Relaxed crystal structures

DyAlWO6 (Pna21), relaxed in r2SCAN:
{"group": "Pna2_1", "cell": {"a": 10.686, "b": 5.125, "c": 7.21}, "sites": [["Dy", "4a", 0.0434, 0.4548, 0.25], ["Al", "4a", 0.1345, 0.9588, 0.9951], ["W", "4a", 0.3531, 0.4481, 0.0044], ["O", "4a", 0.9761, 0.7706, 0.0399], ["O", "4a", 0.525, 0.2592, 0.9602], ["O", "4a", 0.2127, 0.6322, 0.0608], ["O", "4a", 0.2878, 0.1234, 0.9389], ["O", "4a", 0.1444, 0.0534, 0.2502], ["O", "4a", 0.1215, 0.8372, 0.7519]]}

PbGa2Al3TaO11 (P63mc), relaxed in r2SCAN:
{"group": "P6_3mc", "cell": {"a": 5.666, "c": 13.66}, "sites": [["Pb", "2b", "1/3", "2/3", 0.2133], ["Al", "6c", 0.5029, 0.4971, 0.0019], ["Ga", "2a", 0, 0, 0.134], ["Ta", "2a", 0, 0, 0.3543], ["Ga", "2b", "1/3", "2/3", 0.7822], ["O", "6c", 0.1762, 0.8238, 0.0761], ["O", "6c", 0.1703, 0.8297, 0.4221], ["O", "6c", 0.1521, 0.8479, 0.7494], ["O", "2b", "1/3", "2/3", 0.5659], ["O", "2b", "1/3", "2/3", 0.9246]]}

SrGa2Al3TaO11 (P63mc), relaxed in r2SCAN:
{"group": "P6_3mc", "cell": {"a": 5.663, "c": 13.552}, "sites": [["Sr", "2b", "1/3", "2/3", 0.2277], ["Al", "6c", 0.5016, 0.4984, 0.0042], ["Ga", "2a", 0, 0, 0.1313], ["Ta", "2a", 0, 0, 0.355], ["Ga", "2b", "1/3", "2/3", 0.7825], ["O", "6c", 0.1757, 0.8243, 0.0757], ["O", "6c", 0.1732, 0.8268, 0.4191], ["O", "6c", 0.1525, 0.8475, 0.7494], ["O", "2b", "1/3", "2/3", 0.5667], ["O", "2b", "1/3", "2/3", 0.9245]]}

PbPt2Al4O11 (P63mc), relaxed in r2SCAN:
{"group": "P6_3mc", "cell": {"a": 5.698, "c": 13.233}, "sites": [["Pb", "2b", "1/3", "2/3", 0.2313], ["Al", "6c", 0.5046, 0.4954, -0.0009], ["Pt", "2a", 0, 0, 0.1451], ["Pt", "2a", 0, 0, 0.3523], ["Al", "2b", "1/3", "2/3", 0.7824], ["O", "6c", 0.1797, 0.8203, 0.0767], ["O", "6c", 0.1762, 0.8238, 0.4222], ["O", "6c", 0.1583, 0.8417, 0.75], ["O", "2b", "1/3", "2/3", 0.5705], ["O", "2b", "1/3", "2/3", 0.9198]]}

PbPt2GaAl3O11 (P63mc), relaxed in r2SCAN:
{"group": "P6_3mc", "cell": {"a": 5.724, "c": 13.361}, "sites": [["Pb", "2b", "1/3", "2/3", 0.2268], ["Al", "6c", 0.5051, 0.4949, -0.0004], ["Pt", "2a", 0, 0, 0.1448], ["Pt", "2a", 0, 0, 0.3531], ["Ga", "2b", "1/3", "2/3", 0.7836], ["O", "6c", 0.1799, 0.8201, 0.0774], ["O", "6c", 0.1752, 0.8248, 0.4239], ["O", "6c", 0.1534, 0.8466, 0.75], ["O", "2b", "1/3", "2/3", 0.5699], ["O", "2b", "1/3", "2/3", 0.9243]]}

Os4Al4Ge3 (P-4c2), relaxed in r2SCAN:
{"group": "P-4c2", "cell": {"a": 5.892, "c": 18.628}, "sites": [["Os", "2c", 0, 0, 0], ["Os", "4i", 0, 0.5, 0.9379], ["Os", "4h", 0.5, 0.5, 0.1293], ["Os", "4i", 0, 0.5, 0.1925], ["Os", "2a", 0, 0, 0.25], ["Al", "8j", 0.1531, 0.1895, 0.1161], ["Al", "8j", 0.3228, 0.8415, 0.1827], ["Ge", "4e", 0.3314, 0.3314, 0.25], ["Ge", "8j", 0.3457, 0.2211, 0.957]]}

Os4Ga2Al2Ge3 (P-4c2), relaxed in r2SCAN:
{"group": "P-4c2", "cell": {"a": 5.888, "c": 18.753}, "sites": [["Os", "2c", 0, 0, 0], ["Os", "4i", 0, 0.5, 0.9387], ["Os", "4h", 0.5, 0.5, 0.1294], ["Os", "4i", 0, 0.5, 0.1944], ["Os", "2a", 0, 0, 0.25], ["Ga", "8j", 0.1503, 0.1902, 0.1162], ["Al", "8j", 0.3218, 0.8425, 0.1826], ["Ge", "4e", 0.3331, 0.3331, 0.25], ["Ge", "8j", 0.3445, 0.2261, 0.9584]]}

Os3GaAlGe3 (P-4), relaxed in r2SCAN:
{"group": "P-4", "cell": {"a": 5.855, "c": 13.962}, "sites": [["Os", "1a", 0, 0, 0], ["Os", "1d", 0.5, 0.5, 0.5], ["Os", "2g", 0, 0.5, 0.9145], ["Os", "2g", 0, 0.5, 0.5844], ["Os", "2e", 0, 0, 0.326], ["Os", "2f", 0.5, 0.5, 0.1715], ["Os", "2g", 0, 0.5, 0.2469], ["Ge", "4h", 0.3328, 0.1671, 0.2488], ["Ge", "4h", 0.2094, 0.3523, 0.0595], ["Ge", "4h", 0.7167, 0.1503, 0.5578], ["Al", "4h", 0.1852, 0.1571, 0.8446], ["Ga", "4h", 0.6884, 0.3456, 0.3443]]}

Os3Al2Ge2Si (P-4n2), relaxed in HSE06:
{"group": "P-4n2", "cell": {"a": 5.797, "c": 13.722}, "sites": [["Os", "2a", 0, 0, 0], ["Os", "4h", 0, 0.5, 0.9113], ["Os", "4e", 0, 0, 0.3236], ["Os", "2c", 0, 0.5, 0.25], ["Si", "4f", 0.3362, 0.1638, 0.25], ["Ge", "8i", 0.2095, 0.3533, 0.0606], ["Al", "8i", 0.1824, 0.156, 0.8424]]}

RuOs2Al2Ge3 (P-4n2), relaxed in HSE06:
{"group": "P-4n2", "cell": {"a": 5.817, "c": 13.862}, "sites": [["Os", "2a", 0, 0, 0], ["Os", "4h", 0, 0.5, 0.9147], ["Ru", "4e", 0, 0, 0.3273], ["Os", "2c", 0, 0.5, 0.25], ["Ge", "4f", 0.3305, 0.1695, 0.25], ["Ge", "8i", 0.2129, 0.3522, 0.0595], ["Al", "8i", 0.1875, 0.1574, 0.8444]]}

RuOs2Al2Ge3 (P-4n2), relaxed in r2SCAN:
{"group": "P-4n2", "cell": {"a": 5.843, "c": 13.895}, "sites": [["Os", "2a", 0, 0, 0], ["Os", "4h", 0, 0.5, 0.915], ["Ru", "4e", 0, 0, 0.3267], ["Os", "2c", 0, 0.5, 0.25], ["Ge", "4f", 0.3311, 0.1689, 0.25], ["Ge", "8i", 0.2109, 0.3507, 0.0604], ["Al", "8i", 0.1859, 0.1574, 0.8438]]}
